Relaxed point defects in Ba3Mo2O9 (R-3c)

Each is one defect in a periodic cell, named by the atoms that it adds and removes. Nearby atoms may have rearranged, and its site needn't be the most stable one. Unless it was free, the lattice is the bulk crystal's, which may come from another functional.

One O vacancy (Ba12Mo8O35), loosely relaxed in r2SCAN:
55
Lattice="-5.0657 -8.774 0 -10.1313 0 0 0 -5.8493 -9.2916" pbc="T T T"
Mo -5.074 -8.826 -8.974
O -8.653 -11.687 -8.276
Ba -3.379 -5.82 -8.265
O -10.841 -13.008 -8.18
O -10.879 -10.431 -8.213
O -5.903 -10.235 -8.228
O -3.457 -8.852 -8.209
Ba -8.478 -8.8 -8.164
O -5.873 -7.418 -8.202
Ba -13.462 -11.766 -8.087
O -8.462 -5.821 -7.996
O -11.103 -7.241 -7.816
O -6.074 -13.304 -7.712
Mo -10.088 -5.893 -7.14
Mo -10.039 -11.774 -6.748
O -9.254 -10.326 -6.004
O -4.091 -4.353 -5.971
O -11.642 -11.732 -5.943
Ba -6.696 -11.568 -5.789
Ba -11.771 -8.909 -5.831
O -9.219 -7.217 -5.831
Ba -6.769 -5.846 -5.809
O -9.215 -4.484 -5.79
O -6.581 -8.745 -5.686
O -4.19 -10.146 -5.607
O -4.094 -7.348 -5.645
Mo -4.983 -8.698 -4.871
Mo -10.089 -5.81 -4.477
O -11.139 -7.171 -3.9
O -11.095 -4.459 -3.799
O -8.459 -5.881 -3.626
Ba -8.395 -8.717 -3.536
Ba -8.488 -2.903 -3.451
O -10.967 -10.24 -3.395
O -5.818 -10.041 -3.409
O -5.776 -7.466 -3.444
Ba -3.381 -5.877 -3.356
O -5.87 -4.289 -3.421
O -3.459 -2.852 -3.403
O -13.72 -8.79 -3.336
Mo -5.08 -2.877 -2.645
Mo -5.1 -8.803 -1.927
O -6.758 -8.758 -1.22
O -9.401 -7.251 -1.178
Ba -6.77 -5.788 -1.237
O -9.394 -4.427 -1.212
O -4.347 -4.206 -1.185
O -6.582 -2.925 -1.167
Ba -1.791 -2.922 -1.16
Ba -11.83 -8.839 -1.094
O -4.34 -7.371 -1.147
O -11.827 -5.868 -1.114
O -4.345 -1.646 -1.14
O -9.397 -1.426 -1.111
Mo -10.172 -5.822 -0.401

N in place of one O atom (Ba12Mo8NO35, charge +1), loosely relaxed in r2SCAN:
56
Lattice="-5.0657 -8.774 0 -10.1313 0 0 0 -5.8493 -9.2916" pbc="T T T"
Mo -5.048 -8.842 -8.963
O -10.858 -13.054 -8.186
Ba -13.504 -11.798 -8.162
O -8.651 -11.738 -8.184
O -10.916 -10.495 -8.213
O -5.853 -10.267 -8.213
Ba -8.411 -8.934 -8.196
O -3.426 -8.815 -8.198
O -5.873 -7.448 -8.181
Ba -3.388 -5.822 -8.194
O -10.857 -7.453 -8.09
O -8.49 -5.803 -8.033
O -5.987 -13.443 -7.687
Mo -10.079 -6.118 -7.234
Mo -10.104 -11.762 -6.719
O -11.734 -11.752 -5.96
O -9.336 -10.315 -5.972
Ba -11.866 -8.931 -5.932
O -4.223 -4.362 -5.914
Ba -6.767 -11.636 -5.787
O -9.238 -7.09 -5.83
Ba -6.719 -5.876 -5.839
O -6.669 -8.784 -5.688
O -4.241 -7.364 -5.695
O -9.28 -4.413 -5.684
O -4.243 -10.172 -5.641
N -11.548 -6.01 -5.566
Mo -5.052 -8.746 -4.9
Mo -9.976 -5.469 -4.37
O -11.319 -6.876 -4.349
Ba -8.389 -8.712 -3.514
O -5.805 -7.442 -3.451
O -8.478 -5.949 -3.511
O -10.907 -10.171 -3.367
O -5.836 -10.004 -3.417
O -13.72 -8.749 -3.408
Ba -3.483 -5.842 -3.437
O -10.821 -4.251 -3.426
O -5.901 -4.215 -3.385
O -3.433 -2.885 -3.419
Ba -8.37 -2.707 -3.371
Mo -5.036 -2.833 -2.623
Mo -5.092 -8.749 -1.952
O -6.719 -8.746 -1.193
O -9.381 -7.298 -1.151
O -4.318 -7.326 -1.175
O -11.774 -5.899 -1.187
Ba -6.761 -5.782 -1.235
O -4.33 -4.194 -1.171
Ba -1.737 -2.918 -1.153
O -9.332 -1.372 -1.178
O -9.308 -4.483 -1.11
O -6.559 -2.904 -1.134
O -4.317 -1.645 -1.132
Ba -11.831 -8.856 -1.016
Mo -10.17 -5.876 -0.378

N in place of one O atom (Ba12Mo8NO35, charge +3, atomic moments summing to 1.5 μB), loosely relaxed in r2SCAN:
56
Lattice="-5.0657 -8.774 0 -10.1313 0 0 0 -5.8493 -9.2916" pbc="T T T"
Mo -5.121 -8.716 -8.922
O -5.953 -13.177 -8.232
O -10.885 -12.949 -8.169
Ba -13.433 -11.613 -8.184
O -10.902 -10.369 -8.163
O -5.908 -10.168 -8.211
Ba -8.514 -8.75 -8.185
Ba -3.462 -5.747 -8.175
O -8.664 -11.643 -8.143
O -3.513 -8.755 -8.104
O -5.944 -7.343 -8.115
O -10.945 -7.218 -7.972
O -8.562 -5.809 -8.041
Mo -10.209 -5.697 -7.361
Mo -10.121 -11.665 -6.683
Ba -6.786 -11.612 -6.088
O -11.763 -11.681 -5.928
O -9.363 -10.238 -5.914
Ba -11.794 -8.782 -5.886
Ba -6.772 -5.745 -5.919
O -9.451 -4.568 -5.873
O -4.242 -4.286 -5.903
O -4.255 -7.268 -5.788
O -1.444 -5.824 -5.826
O -9.299 -7.216 -5.724
O -4.297 -10.165 -5.649
O -6.692 -8.879 -5.602
Mo -5.019 -8.66 -5.038
Mo -10.002 -6.038 -4.521
O -10.998 -7.156 -3.559
O -8.519 -5.73 -3.585
O -13.917 -8.937 -3.481
O -5.861 -7.756 -3.468
Ba -3.354 -5.771 -3.509
N -10.962 -4.316 -3.528
O -0.718 -3.077 -3.504
Ba -8.192 -2.888 -3.504
Ba -8.462 -8.804 -3.393
O -5.773 -4.316 -3.377
O -10.88 -10.268 -3.3
O -3.367 -2.826 -3.336
Mo -4.971 -2.922 -2.564
Mo -4.98 -8.658 -1.909
O -6.651 -8.885 -1.323
O -9.313 -1.374 -1.28
O -4.218 -7.264 -1.17
Ba -6.79 -5.704 -1.151
Ba -11.731 -8.793 -1.086
O -9.32 -7.2 -1.107
O -11.764 -5.784 -1.147
O -9.316 -4.399 -1.097
O -4.29 -4.151 -1.121
O -6.54 -2.901 -1.113
O -4.323 -1.589 -1.045
Ba -1.77 -2.837 -0.873
Mo -10.158 -5.793 -0.359

N in place of one O atom (Ba12Mo8NO35, atomic moments summing to 0.7 μB), loosely relaxed in r2SCAN:
56
Lattice="-5.0657 -8.774 0 -10.1313 0 0 0 -5.8493 -9.2916" pbc="T T T"
Mo -5.064 -8.804 -8.98
O -5.895 -10.193 -8.204
O -3.442 -8.79 -8.211
O -5.865 -7.38 -8.233
Ba -3.434 -5.812 -8.167
O -5.881 -13.219 -8.077
O -10.865 -12.989 -8.132
Ba -13.461 -11.733 -8.12
O -8.645 -11.7 -8.128
O -10.872 -10.417 -8.135
Ba -8.466 -8.805 -8.125
O -10.96 -7.27 -8.07
O -8.465 -5.844 -7.987
Mo -10.148 -5.861 -7.31
Mo -10.114 -11.719 -6.661
O -11.746 -11.708 -5.9
O -9.314 -10.302 -5.896
O -4.243 -4.345 -5.886
Ba -6.718 -11.673 -5.81
Ba -11.783 -8.806 -5.809
O -9.419 -7.168 -5.813
Ba -6.815 -5.85 -5.808
N -1.452 -5.826 -5.81
O -9.453 -4.524 -5.803
O -4.241 -10.171 -5.718
O -6.673 -8.769 -5.725
O -4.227 -7.357 -5.732
Mo -5.044 -8.754 -4.959
Mo -10.145 -5.847 -4.309
O -10.966 -7.26 -3.561
O -8.463 -5.853 -3.629
O -5.805 -10.06 -3.486
O -13.709 -8.777 -3.484
Ba -8.388 -8.754 -3.508
O -5.796 -7.488 -3.494
O -10.944 -4.439 -3.531
Ba -8.476 -2.898 -3.487
O -10.958 -10.281 -3.416
Ba -3.428 -5.88 -3.45
O -5.864 -4.326 -3.388
O -3.445 -2.911 -3.401
Mo -5.071 -2.899 -2.638
Mo -5.069 -8.788 -2.012
O -6.698 -8.781 -1.258
Ba -11.8 -8.818 -1.155
O -4.263 -7.377 -1.246
Ba -6.74 -5.809 -1.174
O -6.554 -2.926 -1.166
Ba -1.748 -2.922 -1.161
O -4.325 -1.64 -1.173
O -9.317 -1.412 -1.238
O -9.33 -7.244 -1.084
O -11.767 -5.845 -1.075
O -9.314 -4.44 -1.082
O -4.325 -4.21 -1.15
Mo -10.14 -5.837 -0.316

N in place of one O atom (Ba12Mo8NO35, charge +2, atomic moments summing to 0.7 μB), loosely relaxed in r2SCAN:
56
Lattice="-5.0657 -8.774 0 -10.1313 0 0 0 -5.8493 -9.2916" pbc="T T T"
Mo -5.113 -8.708 -8.93
O -5.907 -13.183 -8.197
Ba -13.431 -11.599 -8.164
O -5.901 -10.152 -8.202
Ba -8.513 -8.749 -8.178
O -10.871 -12.942 -8.149
O -8.651 -11.641 -8.139
O -10.895 -10.366 -8.147
O -3.507 -8.717 -8.116
O -5.939 -7.329 -8.134
O -8.526 -5.83 -8.147
Ba -3.406 -5.749 -8.144
O -10.945 -7.195 -7.961
Mo -10.112 -5.711 -7.333
Mo -10.12 -11.656 -6.668
Ba -6.755 -11.64 -6.081
O -9.359 -4.52 -5.954
O -11.752 -11.674 -5.907
O -9.346 -10.228 -5.908
Ba -11.741 -8.713 -5.861
Ba -6.829 -5.766 -5.913
O -4.237 -4.275 -5.897
O -4.241 -7.25 -5.775
O -9.36 -7.087 -5.784
O -1.476 -5.721 -5.8
O -4.268 -10.139 -5.695
O -6.677 -8.867 -5.623
Mo -5.003 -8.656 -5.051
Mo -10.114 -5.891 -4.423
O -11.016 -7.256 -3.598
O -8.515 -5.786 -3.591
N -10.846 -4.317 -3.594
Ba -8.228 -2.921 -3.555
O -13.941 -8.974 -3.488
Ba -8.511 -8.731 -3.474
O -5.862 -7.759 -3.48
Ba -3.324 -5.749 -3.482
O -0.747 -3.05 -3.476
O -5.778 -4.332 -3.356
O -10.914 -10.286 -3.336
O -3.393 -2.839 -3.349
Mo -4.994 -2.908 -2.575
Mo -5.006 -8.661 -1.917
O -6.678 -8.877 -1.337
O -9.343 -1.379 -1.29
O -4.234 -7.262 -1.193
Ba -11.733 -8.788 -1.125
O -9.311 -7.206 -1.091
O -11.764 -5.807 -1.117
Ba -6.785 -5.704 -1.138
O -9.324 -4.402 -1.084
O -4.286 -4.145 -1.107
O -6.55 -2.905 -1.117
O -4.344 -1.582 -1.077
Ba -1.765 -2.844 -0.904
Mo -10.151 -5.805 -0.34

N in place of one O atom (Ba24Mo16NO71, charge -1), relaxed in r2SCAN:
112
Lattice="0 11.6987 4.6458 10.1313 -5.8493 4.6458 10.1313 5.8493 -4.6458" pbc="T T T"
O 9.292 4.446 -3.456
O 11.775 5.883 -3.456
O 9.333 7.237 -3.376
Mo 10.17 5.793 -2.631
O 10.921 4.494 -1.312
O 8.654 5.832 -1.175
O 10.887 7.123 -1.173
Ba 8.488 8.696 -1.167
O 5.869 1.518 -1.072
O 16.024 1.516 -1.073
O 3.438 2.931 -1.07
O 13.585 2.915 -1.082
Ba 8.499 3.012 -1.145
O 5.876 4.338 -1.072
O 16.026 4.329 -1.079
Ba 13.409 5.844 -1.145
O 10.946 10.292 -1.079
O 8.505 11.713 -1.08
O 10.947 13.106 -1.081
Mo 5.065 2.93 -0.308
Mo 15.207 2.926 -0.314
Mo 10.131 11.699 -0.316
Mo 10.078 5.946 0.366
Ba 11.827 3.016 1.121
O 9.297 4.42 1.07
O 11.792 5.864 1.071
Ba 6.729 0.046 1.165
O 11.764 0.006 1.239
Ba 16.906 0.051 1.18
O 9.31 1.401 1.236
O 4.324 1.638 1.168
O 14.466 1.647 1.161
Ba 1.717 2.896 1.176
O 6.545 2.922 1.164
O 16.691 2.933 1.165
O 4.318 4.206 1.169
O 14.464 4.218 1.15
Ba 6.765 5.8 1.177
Ba 16.865 5.814 1.158
N 9.313 7.266 1.171
O 4.245 7.371 1.242
O 14.415 7.375 1.242
O 6.668 8.815 1.235
Ba 11.793 8.79 1.171
O 14.398 10.194 1.248
O 9.385 10.435 1.156
Ba 6.802 11.706 1.157
O 11.618 11.705 1.158
O 9.395 12.997 1.16
Ba 11.798 14.583 1.169
O 9.331 -1.408 1.253
O 16.839 8.793 1.251
O 4.227 10.188 1.253
Mo 10.141 0.009 2.004
Mo 5.053 8.782 2.005
Mo 15.212 8.786 2.01
Mo 5.061 2.917 2.641
Mo 15.193 2.933 2.634
Mo 10.13 11.705 2.634
O 5.887 1.518 3.403
O 16.007 1.53 3.405
O 3.438 2.919 3.411
Ba 8.479 2.909 3.442
O 13.564 2.936 3.388
O 5.871 4.331 3.4
O 15.997 4.349 3.393
Ba 13.508 5.903 3.443
O 10.944 10.295 3.394
O 8.504 11.701 3.398
O 10.95 13.102 3.404
Ba 8.479 -2.885 3.506
O 10.88 -1.278 3.485
O 8.65 0.004 3.482
Ba 13.46 0.014 3.48
O 10.873 1.291 3.475
Ba 3.402 5.889 3.482
O 5.807 7.495 3.474
O 15.945 7.498 3.487
O 3.576 8.774 3.489
Ba 8.397 8.775 3.465
O 13.717 8.783 3.479
Ba 18.532 8.783 3.506
O 5.8 10.067 3.487
O 15.944 10.068 3.492
Ba 3.398 11.661 3.503
Ba 13.531 11.664 3.495
O 10.943 4.447 3.596
O 8.499 5.846 3.618
O 10.956 7.263 3.616
Mo 10.131 5.856 4.36
Mo 10.134 0.01 4.956
Mo 5.07 8.775 4.957
Mo 15.194 8.78 4.963
O 9.317 -1.394 5.722
O 11.759 0.009 5.719
O 9.325 1.421 5.715
O 4.258 7.364 5.719
O 14.373 7.374 5.718
O 6.695 8.771 5.721
O 16.814 8.768 5.731
O 4.261 10.179 5.728
O 14.382 10.189 5.726
Ba 11.789 2.978 5.816
O 9.395 4.567 5.837
Ba 6.81 5.86 5.825
O 11.617 5.854 5.835
O 9.388 7.141 5.834
Ba 11.794 8.734 5.823
Mo 10.133 5.855 7.306
O 10.951 4.446 8.06
O 8.502 5.855 8.057
O 10.942 7.273 8.055

Ta in place of one Mo atom (Ba12Mo7O36Ta, charge +1), loosely relaxed in r2SCAN:
56
Lattice="-5.0657 -8.774 0 -10.1313 0 0 0 -5.8493 -9.2916" pbc="T T T"
Mo -5.045 -8.885 -8.979
Ba -8.405 -8.962 -8.258
O -10.849 -13.045 -8.172
O -8.661 -11.718 -8.226
O -10.912 -10.487 -8.206
O -5.846 -10.32 -8.231
O -3.434 -8.86 -8.199
O -5.863 -7.493 -8.201
Ba -3.483 -5.879 -8.218
O -8.34 -5.842 -8.15
Ba -13.41 -11.758 -8.135
O -10.852 -7.491 -8.126
O -1.227 -4.706 -7.41
Ta -9.933 -6.136 -7.287
Mo -10.1 -11.735 -6.723
O -1.564 -5.533 -6.167
O -9.292 -10.302 -5.984
O -11.723 -11.701 -5.94
Ba -11.793 -8.84 -5.891
O -4.241 -4.342 -5.923
O -9.347 -7.181 -5.807
Ba -6.689 -5.841 -5.829
O -9.291 -4.617 -5.788
Ba -6.783 -11.519 -5.682
O -6.636 -8.694 -5.657
O -4.17 -7.328 -5.689
O -4.249 -10.148 -5.628
Mo -5.007 -8.694 -4.89
Mo -10.019 -5.644 -4.359
O -11.135 -6.99 -3.96
O -10.871 -4.291 -3.59
Ba -8.408 -8.724 -3.474
O -8.515 -5.881 -3.472
O -10.921 -10.215 -3.392
O -5.85 -9.985 -3.413
O -13.725 -8.727 -3.401
O -5.792 -7.417 -3.428
Ba -3.4 -5.861 -3.375
O -5.892 -4.257 -3.417
O -3.437 -2.887 -3.417
Ba -8.412 -2.761 -3.416
Mo -5.051 -2.867 -2.643
Mo -5.115 -8.755 -1.946
Ba -6.755 -5.773 -1.262
O -6.732 -8.744 -1.16
O -9.388 -7.303 -1.167
O -9.345 -4.477 -1.156
O -4.324 -4.226 -1.192
O -6.565 -2.95 -1.163
O -9.332 -1.381 -1.216
Ba -11.823 -8.852 -1.081
O -4.355 -7.337 -1.129
O -11.791 -5.894 -1.134
Ba -1.722 -2.919 -1.122
O -4.328 -1.675 -1.143
Mo -10.156 -5.882 -0.379

Ta in place of one Mo atom (Ba12Mo7O36Ta, atomic moments summing to 0.8 μB), loosely relaxed in r2SCAN:
56
Lattice="-5.0657 -8.774 0 -10.1313 0 0 0 -5.8493 -9.2916" pbc="T T T"
Mo -5.049 -8.797 -8.969
O -8.656 -11.687 -8.162
O -10.91 -10.467 -8.168
O -5.869 -10.218 -8.223
Ba -8.44 -8.876 -8.197
O -3.439 -8.818 -8.189
O -5.87 -7.407 -8.192
Ba -3.374 -5.811 -8.176
O -10.841 -13.022 -8.125
Ba -13.478 -11.751 -8.139
O -10.915 -7.424 -8.117
O -8.399 -5.786 -8.134
O -6.022 -13.253 -7.87
Ta -10.044 -6.005 -7.294
Mo -10.114 -11.733 -6.679
O -11.741 -11.709 -5.909
O -9.317 -10.295 -5.94
Ba -11.803 -8.812 -5.869
Ba -6.763 -5.853 -5.856
O -1.522 -5.776 -5.87
O -4.229 -4.338 -5.885
Ba -6.729 -11.641 -5.799
O -9.355 -7.139 -5.8
O -4.253 -10.17 -5.678
O -6.671 -8.757 -5.738
O -4.206 -7.355 -5.745
O -9.341 -4.576 -5.722
Mo -5.053 -8.723 -4.956
Mo -10.042 -5.721 -4.318
O -11.044 -7.137 -3.78
O -5.828 -10.028 -3.474
O -13.719 -8.758 -3.464
Ba -8.416 -8.759 -3.513
O -5.801 -7.462 -3.524
O -8.499 -5.89 -3.462
O -10.917 -4.375 -3.542
Ba -8.428 -2.807 -3.454
O -10.929 -10.26 -3.377
Ba -3.386 -5.884 -3.448
O -5.892 -4.305 -3.401
O -3.445 -2.907 -3.4
Mo -5.062 -2.915 -2.628
Mo -5.081 -8.782 -2.017
O -6.714 -8.754 -1.265
O -4.322 -7.341 -1.249
Ba -6.73 -5.819 -1.153
O -4.326 -4.215 -1.168
O -6.561 -2.929 -1.154
O -9.323 -1.395 -1.24
Ba -11.812 -8.827 -1.09
O -9.361 -7.278 -1.093
O -11.783 -5.887 -1.095
O -9.336 -4.457 -1.11
Ba -1.737 -2.906 -1.118
O -4.323 -1.655 -1.132
Mo -10.153 -5.854 -0.335

Ta in place of one Mo atom (Ba24Mo15O72Ta, charge -1), loosely relaxed in r2SCAN:
112
Lattice="0 11.6987 4.6458 10.1313 -5.8493 4.6458 10.1313 5.8493 -4.6458" pbc="T T T"
O 9.281 4.363 -3.455
O 11.845 5.855 -3.452
O 9.273 7.33 -3.453
Ta 10.131 5.847 -2.652
Ba 8.484 2.993 -1.211
Ba 13.428 5.85 -1.213
Ba 8.483 8.704 -1.211
O 5.878 1.509 -1.097
O 16.011 1.517 -1.091
O 3.441 2.925 -1.091
O 13.576 2.926 -1.106
O 5.878 4.329 -1.106
O 16.019 4.335 -1.097
O 10.886 4.544 -1.127
O 8.624 5.849 -1.131
O 10.885 7.154 -1.125
O 10.943 10.294 -1.106
O 8.501 11.705 -1.097
O 10.946 13.106 -1.092
Mo 5.072 2.922 -0.336
Mo 15.198 2.931 -0.336
Mo 10.127 11.696 -0.337
Mo 10.135 5.85 0.313
Ba 6.74 0.038 1.142
Ba 16.909 0.046 1.139
O 4.344 1.643 1.143
O 14.451 1.645 1.138
Ba 1.717 2.879 1.138
O 6.561 2.932 1.134
Ba 11.86 2.935 1.122
O 16.67 2.94 1.143
O 4.332 4.212 1.137
O 14.445 4.215 1.134
O 9.317 4.441 1.086
Ba 6.746 5.812 1.122
O 11.761 5.847 1.091
Ba 16.862 5.818 1.143
O 9.319 7.259 1.088
Ba 11.793 8.804 1.123
O 9.392 10.402 1.134
Ba 6.796 11.692 1.142
O 11.615 11.693 1.137
O 9.384 12.966 1.142
Ba 11.77 14.624 1.138
O 9.326 -1.417 1.234
O 11.759 -0.005 1.227
O 9.317 1.395 1.223
O 4.249 7.367 1.228
O 14.398 7.371 1.223
O 6.682 8.782 1.222
O 16.828 8.783 1.234
O 4.243 10.181 1.235
O 14.388 10.185 1.228
Mo 10.134 -0.006 1.993
Mo 5.061 8.776 1.993
Mo 15.203 8.778 1.993
Mo 5.075 2.929 2.612
Mo 15.19 2.93 2.612
Mo 10.131 11.69 2.612
O 5.894 1.525 3.378
O 16 1.521 3.375
O 3.449 2.932 3.376
O 13.565 2.925 3.377
O 5.883 4.339 3.376
O 15.995 4.341 3.378
O 10.949 10.285 3.376
O 8.507 11.683 3.378
O 10.947 13.096 3.375
Ba 8.483 -2.904 3.522
O 10.876 -1.283 3.478
O 8.65 0.007 3.467
Ba 13.46 -0.003 3.462
O 10.879 1.289 3.459
Ba 8.473 2.888 3.451
O 10.944 4.436 3.538
Ba 3.4 5.892 3.46
O 8.502 5.853 3.538
Ba 13.526 5.892 3.451
O 10.95 7.259 3.537
O 5.81 7.482 3.46
O 15.932 7.487 3.468
O 3.583 8.77 3.478
Ba 8.396 8.767 3.451
O 13.707 8.775 3.46
Ba 18.536 8.799 3.524
O 5.813 10.052 3.467
O 15.937 10.059 3.478
Ba 3.376 11.653 3.524
Ba 13.537 11.657 3.461
Mo 10.132 5.85 4.291
Mo 10.139 0.017 4.945
Mo 5.078 8.759 4.945
Mo 15.18 8.771 4.945
O 9.307 -1.372 5.715
O 11.765 0.011 5.706
O 9.332 1.431 5.698
O 4.26 7.354 5.706
O 14.358 7.366 5.699
O 16.798 8.745 5.715
O 6.706 8.75 5.699
O 4.291 10.174 5.715
O 14.372 10.182 5.706
Ba 11.797 2.977 5.775
O 9.39 4.565 5.763
Ba 6.813 5.844 5.776
O 11.617 5.849 5.762
O 9.392 7.135 5.763
Ba 11.789 8.728 5.776
Mo 10.132 5.849 7.235
O 10.949 4.441 7.99
O 8.505 5.848 7.991
O 10.944 7.26 7.99

Rb in place of one Ba atom (Ba11Mo8O36Rb, charge +1), loosely relaxed in r2SCAN:
56
Lattice="-5.0657 -8.774 0 -10.1313 0 0 0 -5.8493 -9.2916" pbc="T T T"
Mo -5.012 -8.78 -8.954
O -8.572 -11.628 -8.254
O -10.812 -10.375 -8.288
O -10.769 -12.937 -8.219
Ba -13.332 -11.626 -8.238
O -5.801 -10.186 -8.161
Ba -8.427 -8.792 -8.216
O -3.369 -8.725 -8.208
O -5.825 -7.37 -8.236
O -5.936 -13.248 -8.085
Ba -3.407 -5.801 -8.143
O -8.447 -5.673 -8.086
O -10.652 -7.272 -7.631
Mo -9.984 -5.654 -7.256
Mo -10.109 -11.666 -6.754
O -11.729 -11.613 -5.995
O -9.325 -10.219 -6.018
O -4.154 -4.223 -5.964
Ba -6.782 -11.593 -5.864
Rb -6.601 -5.796 -5.893
Ba -11.894 -8.849 -5.773
O -9.578 -4.537 -5.778
O -6.702 -8.824 -5.684
O -1.643 -5.846 -5.712
O -4.281 -10.182 -5.635
O -4.203 -7.412 -5.649
O -9.248 -7.057 -5.503
Mo -5.108 -8.754 -4.894
O -8.704 -6.388 -4.268
Mo -10.581 -5.831 -4.35
O -11.178 -7.231 -3.481
O -11.018 -4.388 -3.469
Ba -8.494 -2.883 -3.506
O -10.989 -10.281 -3.414
O -5.83 -10.108 -3.397
Ba -8.348 -8.883 -3.393
O -13.729 -8.839 -3.389
O -5.823 -7.554 -3.405
Ba -3.669 -5.884 -3.407
O -3.523 -2.982 -3.402
O -5.986 -4.329 -3.313
Mo -5.136 -2.905 -2.615
Mo -5.046 -8.846 -1.934
O -9.216 -4.488 -1.284
O -4.274 -7.397 -1.185
O -9.27 -7.264 -1.185
Ba -1.753 -2.942 -1.195
O -4.316 -1.654 -1.185
O -6.667 -8.864 -1.145
Ba -11.781 -8.797 -1.146
O -11.702 -5.84 -1.148
O -4.31 -4.229 -1.121
O -6.534 -2.922 -1.113
O -9.293 -1.462 -1.148
Ba -6.662 -5.829 -1.04
Mo -10.057 -5.827 -0.423

Rb in place of one Ba atom (Ba11Mo8O36Rb, atomic moments summing to 0.8 μB), loosely relaxed in r2SCAN:
56
Lattice="-5.0657 -8.774 0 -10.1313 0 0 0 -5.8493 -9.2916" pbc="T T T"
Mo -5.046 -8.811 -8.976
O -5.834 -7.381 -8.253
O -10.814 -12.946 -8.153
O -8.606 -11.657 -8.177
Ba -13.354 -11.64 -8.187
O -10.842 -10.387 -8.208
O -5.834 -10.209 -8.177
Ba -8.456 -8.797 -8.158
O -3.403 -8.752 -8.226
O -8.506 -5.739 -8.151
O -5.977 -13.244 -8.118
Ba -3.416 -5.837 -8.094
O -10.791 -7.282 -7.76
Mo -10.039 -5.672 -7.287
Mo -10.125 -11.7 -6.691
O -9.322 -10.26 -5.957
O -11.744 -11.624 -5.929
O -9.482 -4.534 -5.88
O -4.19 -4.275 -5.904
Ba -6.772 -11.671 -5.811
Ba -11.893 -8.833 -5.776
O -9.44 -7.14 -5.804
Rb -6.711 -5.825 -5.832
O -4.28 -10.201 -5.651
O -6.707 -8.832 -5.729
O -4.201 -7.426 -5.692
O -1.536 -5.811 -5.728
Mo -5.113 -8.766 -4.929
Mo -10.381 -5.862 -4.309
O -8.653 -6.004 -3.786
O -5.802 -7.54 -3.469
O -11.118 -7.259 -3.503
Ba -3.575 -5.881 -3.473
O -10.945 -4.395 -3.491
Ba -8.462 -2.958 -3.506
O -10.95 -10.26 -3.429
O -5.833 -10.094 -3.44
O -13.722 -8.843 -3.42
Ba -8.359 -8.743 -3.447
O -3.46 -2.956 -3.421
O -5.908 -4.303 -3.323
Mo -5.071 -2.869 -2.632
Mo -5.032 -8.842 -1.978
Ba -11.77 -8.803 -1.158
O -6.668 -8.829 -1.218
O -4.269 -7.387 -1.235
O -9.23 -4.464 -1.166
Ba -1.746 -2.935 -1.196
O -4.297 -1.648 -1.203
O -9.308 -1.464 -1.177
O -9.293 -7.272 -1.093
O -11.708 -5.835 -1.102
Ba -6.692 -5.827 -1.118
O -4.302 -4.221 -1.135
O -6.524 -2.913 -1.136
Mo -10.071 -5.824 -0.352

Rb in place of one Ba atom (Ba23Mo16O72Rb, charge -1), loosely relaxed in r2SCAN:
112
Lattice="0 11.6987 4.6458 10.1313 -5.8493 4.6458 10.1313 5.8493 -4.6458" pbc="T T T"
O 9.279 4.43 -3.409
O 11.682 5.851 -3.443
O 9.274 7.251 -3.403
Mo 10.091 5.839 -2.634
Ba 8.443 2.979 -1.152
O 10.787 4.557 -1.164
O 8.567 5.848 -1.165
Rb 13.479 5.849 -1.16
O 10.785 7.142 -1.158
Ba 8.444 8.718 -1.17
O 5.854 1.513 -1.071
O 16.008 1.495 -1.055
O 13.574 2.847 -1.092
O 3.417 2.924 -1.069
O 5.854 4.338 -1.097
O 16.055 4.281 -1.086
O 10.931 10.29 -1.079
O 8.499 11.71 -1.075
O 10.94 13.108 -1.071
Mo 5.051 2.935 -0.316
Mo 15.185 2.919 -0.318
Mo 10.124 11.7 -0.313
Mo 10.099 5.86 0.309
O 6.546 2.944 1.142
Ba 11.873 2.961 1.122
O 4.316 4.235 1.146
O 9.276 4.45 1.077
Ba 6.722 5.807 1.135
O 11.686 5.849 1.124
Ba 16.814 5.806 1.131
O 9.278 7.266 1.082
Ba 11.804 8.794 1.131
Ba 6.682 0.045 1.194
O 11.74 0.005 1.244
Ba 16.849 0.042 1.188
O 9.298 1.41 1.245
O 14.447 1.615 1.176
O 4.327 1.681 1.17
Ba 1.74 2.886 1.203
O 16.677 2.907 1.181
O 14.457 4.17 1.158
O 4.235 7.373 1.232
O 6.674 8.788 1.228
O 4.229 10.189 1.235
O 9.38 10.415 1.16
Ba 6.797 11.698 1.162
O 11.607 11.7 1.162
O 9.38 12.983 1.164
Ba 11.804 14.608 1.194
O 9.308 -1.407 1.251
O 14.394 7.382 1.294
O 16.828 8.792 1.264
O 14.381 10.194 1.264
Mo 10.116 0.007 2.009
Mo 5.049 8.782 1.991
Mo 15.203 8.793 2.03
Mo 5.053 2.929 2.642
Mo 15.182 2.915 2.64
Mo 10.123 11.698 2.637
O 15.985 1.511 3.419
O 5.926 1.57 3.412
O 13.547 2.923 3.395
O 3.443 3.004 3.417
O 15.985 4.336 3.397
O 5.876 4.355 3.376
O 10.94 10.29 3.394
O 8.498 11.688 3.4
O 10.93 13.108 3.403
Ba 8.453 -2.897 3.5
O 10.856 -1.286 3.487
O 8.63 0 3.485
Ba 13.436 0 3.485
O 10.856 1.285 3.482
Ba 8.455 2.897 3.468
Ba 3.397 5.894 3.472
Ba 13.526 5.892 3.48
O 5.801 7.487 3.46
O 15.937 7.491 3.507
O 3.573 8.768 3.466
Ba 8.388 8.774 3.463
O 13.705 8.778 3.504
Ba 18.519 8.774 3.508
O 5.806 10.056 3.463
O 15.933 10.06 3.51
Ba 3.395 11.655 3.488
Ba 13.528 11.653 3.498
O 10.933 4.444 3.571
O 8.498 5.862 3.575
O 10.942 7.263 3.575
Mo 10.124 5.855 4.331
Mo 5.07 8.757 4.939
Mo 10.116 -0.008 4.961
Mo 15.18 8.765 4.979
O 9.297 -1.41 5.725
O 11.74 -0.005 5.725
O 9.308 1.406 5.718
O 4.249 7.355 5.707
O 14.36 7.358 5.735
O 6.695 8.757 5.706
O 16.805 8.758 5.741
O 4.26 10.167 5.676
O 14.365 10.174 5.738
Ba 11.778 2.963 5.801
O 9.383 4.564 5.803
Ba 6.801 5.849 5.806
O 11.609 5.85 5.807
O 9.383 7.136 5.81
Ba 11.778 8.738 5.815
Mo 10.124 5.844 7.283
O 10.942 4.436 8.038
O 8.497 5.838 8.039
O 10.932 7.256 8.042
